Relaxed structures: Fm-3m TiN(100) on I-42d MgGeP2(101)

8 cells of TiN(100) on 2 of MgGeP2(101), with [03-1] along [1-1-1]; the film is strained by +0.6% and −4.0% in the plane and +0.7% along its normal. The learned potential PET-MAD placed the film on the substrate, for up to three pairs of terminations. DFT then relaxed up to 6 Å on each side of the interface, with the rest of the substrate held and the rest of the film rigid, and the same atoms of each slab alone.

The interface (16 Ge, 16 Mg, 48 N, 32 P and 48 Ti atoms), relaxed in r2SCAN+rVV10:
160
Lattice="2.8729 6.0232 0 -8.6186 6.0232 0 0 0 46.08" pbc="T T F"
P -2.072 8.141 7.016
Mg -5.135 4.642 7.741
P 1.482 6.623 8.049
P -3.876 7.108 7.973
Mg 0.595 4.222 8.182
Ge -5.673 8.78 8.334
Ge -0.258 8.097 8.662
P -1.815 4.095 9.1
P -4.325 10.55 9.205
Ge 0.092 0.318 9.852
Ge -2.867 6.066 9.927
P -7.049 8.139 10.275
P -1.484 7.764 10.558
Mg -0.052 3.875 11.191
Mg -2.919 9.781 11.168
P -4.183 5.6 11.793
P 1.68 5.722 11.753
Mg -5.746 7.522 12.447
Mg 0 7.522 12.447
P -1.436 3.429 13.231
P -4.309 9.453 13.231
Ge -2.873 5.195 13.71
Ge -5.746 11.218 13.71
P -7.356 7.043 14.341
P -1.61 7.043 14.341
Ge 0 2.869 14.973
Ge -2.873 8.892 14.973
P -4.309 4.634 15.451
P 1.436 4.634 15.451
Mg -5.746 6.565 16.235
Mg 0 6.565 16.235
P -1.263 2.391 16.866
P -4.136 8.414 16.866
Mg -2.873 4.239 17.498
Mg -5.746 10.262 17.498
P -7.182 6.17 18.281
P -1.436 6.17 18.281
Ge 0 1.912 18.76
Ge -2.873 7.936 18.76
P -4.483 3.761 19.391
P 1.263 3.761 19.391
Ge -5.746 5.609 20.023
Ge 0 5.609 20.023
P -1.436 1.352 20.501
P -4.309 7.375 20.501
Mg -2.781 3.377 21.18
Mg -5.724 9.316 21.279
P -7.004 5.119 21.947
P -1.203 5.182 21.984
Mg 0.039 0.981 22.508
Mg -2.933 6.965 22.596
P -1.412 8.952 23.103
P -7.112 8.883 23.328
Ge 0.139 4.641 23.831
Ge -5.778 4.541 23.88
P -4.607 6.453 24.531
P 1.366 6.529 24.472
Ge -2.768 2.432 24.812
Ge -6.067 8.164 25.315
P -1.278 4.058 25.579
P -4.399 9.899 25.688
Mg -8.229 6.145 26.025
Mg -2.628 6.121 26.009
P -1.601 8.484 26.263
N -2.708 5.851 28.221
N -5.566 11.918 28.205
Ti -1.23 4.33 28.332
N -5.562 5.844 28.336
N 0.192 5.87 28.348
Ti -4.129 10.347 28.313
N -2.64 2.844 28.442
N 0.204 2.852 28.375
Ti -4.149 4.268 28.369
Ti -6.96 7.409 28.426
Ti -1.232 7.355 28.398
N -5.561 8.873 28.391
Ti -1.256 1.375 28.49
Ti 1.611 4.353 28.471
Ti -4.144 7.37 28.502
N -2.749 8.859 28.513
N -4.124 4.35 30.439
N -1.247 1.34 30.47
Ti -2.685 2.858 30.509
Ti 0.184 2.864 30.507
N -1.251 4.356 30.452
N 1.625 4.366 30.46
Ti -5.573 5.826 30.485
Ti -2.684 5.835 30.486
Ti 0.168 5.858 30.506
N -6.995 7.364 30.464
N -4.129 7.351 30.478
N -1.256 7.36 30.488
Ti -5.559 8.882 30.51
Ti -2.692 8.885 30.521
N -4.13 10.377 30.462
Ti -5.541 11.882 30.474
Ti -1.251 1.344 32.572
N -2.689 2.848 32.636
N 0.185 2.848 32.634
Ti -4.122 4.35 32.58
Ti -1.249 4.36 32.583
Ti 1.618 4.352 32.562
N -5.563 5.854 32.625
N -2.689 5.856 32.624
N 0.185 5.86 32.629
Ti -6.995 7.36 32.569
Ti -4.13 7.36 32.573
Ti -1.256 7.362 32.598
N -5.561 8.872 32.638
N -2.689 8.869 32.642
Ti -4.126 10.383 32.592
N -5.562 11.881 32.618
N -1.251 1.341 34.716
Ti -2.689 2.848 34.748
Ti 0.184 2.848 34.748
N -4.124 4.352 34.716
N -1.251 4.352 34.716
N 1.621 4.352 34.716
Ti -5.562 5.859 34.748
Ti -2.689 5.859 34.748
Ti 0.184 5.859 34.748
N -6.997 7.364 34.716
N -4.124 7.364 34.716
N -1.251 7.364 34.716
Ti -5.562 8.871 34.748
Ti -2.689 8.871 34.748
N -4.124 10.375 34.716
Ti -5.562 11.883 34.748
Ti -1.254 1.34 36.836
Ti -4.127 4.351 36.836
Ti -1.254 4.351 36.836
Ti 1.619 4.351 36.836
Ti -7 7.363 36.836
Ti -4.127 7.363 36.836
Ti -1.254 7.363 36.836
Ti -4.127 10.375 36.836
N -2.689 2.846 36.858
N 0.184 2.845 36.858
N -5.562 5.857 36.858
N -2.689 5.857 36.858
N 0.184 5.857 36.858
N -5.562 8.869 36.858
N -2.689 8.869 36.858
N -5.562 11.88 36.858
Ti -2.689 2.845 38.855
Ti 0.184 2.845 38.855
Ti -5.562 5.856 38.855
Ti -2.689 5.856 38.855
Ti 0.184 5.856 38.855
Ti -5.562 8.868 38.855
Ti -2.689 8.868 38.855
Ti -5.562 11.88 38.855
N -1.252 1.341 39.055
N -4.125 4.353 39.055
N -1.252 4.353 39.055
N 1.621 4.353 39.055
N -6.998 7.364 39.055
N -4.125 7.364 39.055
N -1.252 7.364 39.055
N -4.125 10.376 39.055

The strained slab of Fm-3m TiN(100) alone (48 N and 48 Ti atoms), relaxed in r2SCAN+rVV10:
96
Lattice="2.8729 6.0232 0 -8.6186 6.0232 0 0 0 24" pbc="T T F"
N -2.687 2.846 6.636
N 0.186 2.846 6.636
N -5.559 5.858 6.636
N -2.687 5.858 6.636
N 0.186 5.857 6.636
N -5.559 8.869 6.636
N -2.686 8.869 6.636
N -5.559 11.881 6.636
Ti -1.25 1.34 6.823
Ti -4.123 4.352 6.823
Ti -1.25 4.352 6.823
Ti 1.623 4.352 6.823
Ti -6.996 7.364 6.823
Ti -4.123 7.364 6.823
Ti -1.25 7.363 6.823
Ti -4.123 10.375 6.823
N -1.25 1.341 8.804
Ti -2.686 2.846 8.845
Ti 0.186 2.846 8.846
N -4.123 4.352 8.804
N -1.25 4.352 8.804
N 1.623 4.352 8.804
Ti -5.559 5.858 8.846
Ti -2.687 5.858 8.846
Ti 0.186 5.858 8.846
N -6.996 7.364 8.804
N -4.123 7.364 8.804
N -1.25 7.364 8.804
Ti -5.559 8.87 8.846
Ti -2.687 8.87 8.846
N -4.123 10.375 8.804
Ti -5.56 11.881 8.845
Ti -1.249 1.341 10.896
Ti -4.122 4.352 10.896
Ti -1.25 4.352 10.896
Ti 1.623 4.352 10.896
Ti -6.995 7.364 10.897
Ti -4.122 7.364 10.897
Ti -1.25 7.364 10.896
Ti -4.122 10.375 10.896
N -2.686 2.846 10.969
N 0.187 2.847 10.97
N -5.559 5.858 10.97
N -2.686 5.858 10.97
N 0.187 5.858 10.97
N -5.559 8.87 10.97
N -2.686 8.87 10.97
N -5.559 11.881 10.969
N -1.249 1.34 13.05
N -4.122 4.352 13.05
N -1.249 4.352 13.05
N 1.624 4.352 13.05
N -6.995 7.363 13.05
N -4.122 7.363 13.05
N -1.249 7.363 13.05
N -4.122 10.375 13.05
Ti -2.687 2.847 13.081
Ti 0.186 2.847 13.081
Ti -5.559 5.859 13.081
Ti -2.687 5.859 13.081
Ti 0.186 5.859 13.081
Ti -5.559 8.871 13.081
Ti -2.687 8.871 13.081
Ti -5.559 11.882 13.081
Ti -1.252 1.339 15.169
N -2.687 2.845 15.191
N 0.186 2.845 15.191
Ti -4.125 4.351 15.169
Ti -1.252 4.351 15.169
Ti 1.621 4.351 15.169
N -5.56 5.857 15.191
N -2.687 5.857 15.191
N 0.186 5.857 15.191
Ti -6.998 7.363 15.169
Ti -4.125 7.363 15.169
Ti -1.252 7.363 15.169
N -5.56 8.868 15.191
N -2.687 8.868 15.191
Ti -4.125 10.374 15.169
N -5.56 11.88 15.191
Ti -2.687 2.844 17.188
Ti 0.186 2.844 17.188
Ti -5.56 5.856 17.188
Ti -2.687 5.856 17.188
Ti 0.186 5.856 17.188
Ti -5.56 8.868 17.188
Ti -2.687 8.868 17.188
Ti -5.56 11.879 17.188
N -1.25 1.341 17.389
N -4.123 4.352 17.389
N -1.25 4.352 17.389
N 1.623 4.352 17.389
N -6.996 7.364 17.389
N -4.123 7.364 17.389
N -1.25 7.364 17.389
N -4.123 10.375 17.389
